Relaxed crystal structures

Li6SrCa3P2N8 (P-3m1), relaxed in r2SCAN:
{"group": "P-3m1", "cell": {"a": 6.786, "c": 5.627}, "sites": [["Sr", "1a", 0, 0, 0], ["Ca", "3e", 0.5, 0, 0], ["P", "2d", "1/3", "2/3", 0.6231], ["Li", "6i", 0.8305, 0.1695, 0.615], ["N", "6i", 0.1954, 0.8046, 0.7303], ["N", "2d", "1/3", "2/3", 0.3273]]}

Li4Ca3AlPN6 (Cm), relaxed in r2SCAN:
{"group": "Cm", "cell": {"a": 5.976, "b": 10.117, "c": 5.667, "beta": 91.67}, "sites": [["Ca", "2a", 0.02, 0, 0.982], ["Ca", "4b", -0.0084, 0.3258, 0.0427], ["P", "2a", 0.6465, 0, 0.6476], ["Al", "2a", 0.2941, 0, 0.3982], ["Li", "4b", 0.6423, 0.3049, 0.6191], ["Li", "4b", 0.3318, 0.3425, 0.3868], ["N", "4b", 0.7779, 0.1359, 0.7441], ["N", "4b", 0.164, 0.1542, 0.2718], ["N", "2a", 0.3713, 0, 0.7329], ["N", "2a", 0.617, 0, 0.3495]]}

Li3Ca2PN4 (P21), relaxed in r2SCAN:
{"group": "P2_1", "cell": {"a": 5.977, "b": 6.781, "c": 5.603, "beta": 89.91}, "sites": [["Ca", "2a", 0.0119, 0.981, 0.934], ["Ca", "2a", 0.4855, 0.2703, 0.0683], ["P", "2a", 0.7985, 0.2804, 0.6453], ["Li", "2a", 0.9247, 0.6508, 0.6022], ["Li", "2a", 0.3661, 0.058, 0.6025], ["Li", "2a", 0.3013, 0.4807, 0.6041], ["N", "2a", 0.7855, 0.2814, 0.3484], ["N", "2a", 0.0743, 0.2746, 0.7233], ["N", "2a", 0.6694, 0.0801, 0.7533], ["N", "2a", 0.6805, 0.4843, 0.7564]]}

Li2Ca2MgSiN4 (P21/m), relaxed in r2SCAN:
{"group": "P2_1/m", "cell": {"a": 5.764, "b": 6.679, "c": 5.95, "beta": 90.47}, "sites": [["Li", "4f", 0.3674, 0.0073, 0.3409], ["Ca", "2a", 0, 0, 0], ["Ca", "2e", 0.98, 0.25, 0.5038], ["Mg", "2e", 0.6198, 0.25, 0.1661], ["Si", "2e", 0.3736, 0.25, 0.8187], ["N", "2e", 0.2728, 0.25, 0.1078], ["N", "2e", 0.6855, 0.25, 0.8232], ["N", "4f", 0.2631, 0.0275, 0.6798]]}

Li5Ca4MgSiPN8 (Pm), relaxed in PBE0:
{"group": "Pm", "cell": {"a": 5.668, "b": 6.643, "c": 5.953, "beta": 91.21}, "sites": [["Li", "1a", 0, 0, 0], ["Li", "2c", 0.0054, 0.2652, 0.5033], ["Li", "2c", 0.7637, 0.2228, 0.1698], ["Ca", "1a", 0.3334, 0, 0.3498], ["Ca", "1b", 0.4191, 0.5, 0.3392], ["Ca", "2c", 0.362, 0.243, 0.8503], ["Mg", "1b", 0.7558, 0.5, 0.7008], ["Si", "1b", 0.0119, 0.5, 0.0437], ["P", "1a", 0.7569, 0, 0.6723], ["N", "1a", 0.0517, 0, 0.6649], ["N", "1a", 0.6627, 0, 0.9358], ["N", "1b", 0.1053, 0.5, 0.7484], ["N", "1b", 0.6962, 0.5, 0.0368], ["N", "2c", 0.1261, 0.2798, 0.1763], ["N", "2c", 0.6474, 0.2099, 0.5365]]}

Li3BaCaPN4 (P21), relaxed in PBE0:
{"group": "P2_1", "cell": {"a": 6.342, "b": 7.145, "c": 5.787, "beta": 93.2}, "sites": [["Ca", "2a", 0.0216, 0.98, 0.921], ["Ba", "2a", 0.4621, 0.2633, 0.034], ["P", "2a", 0.821, 0.284, 0.6447], ["Li", "2a", 0.8948, 0.6715, 0.5758], ["Li", "2a", 0.4168, 0.0064, 0.5655], ["Li", "2a", 0.2283, 0.502, 0.6009], ["N", "2a", 0.8108, 0.2887, 0.3572], ["N", "2a", 0.0757, 0.2792, 0.7478], ["N", "2a", 0.6992, 0.0857, 0.7256], ["N", "2a", 0.7094, 0.4762, 0.747]]}
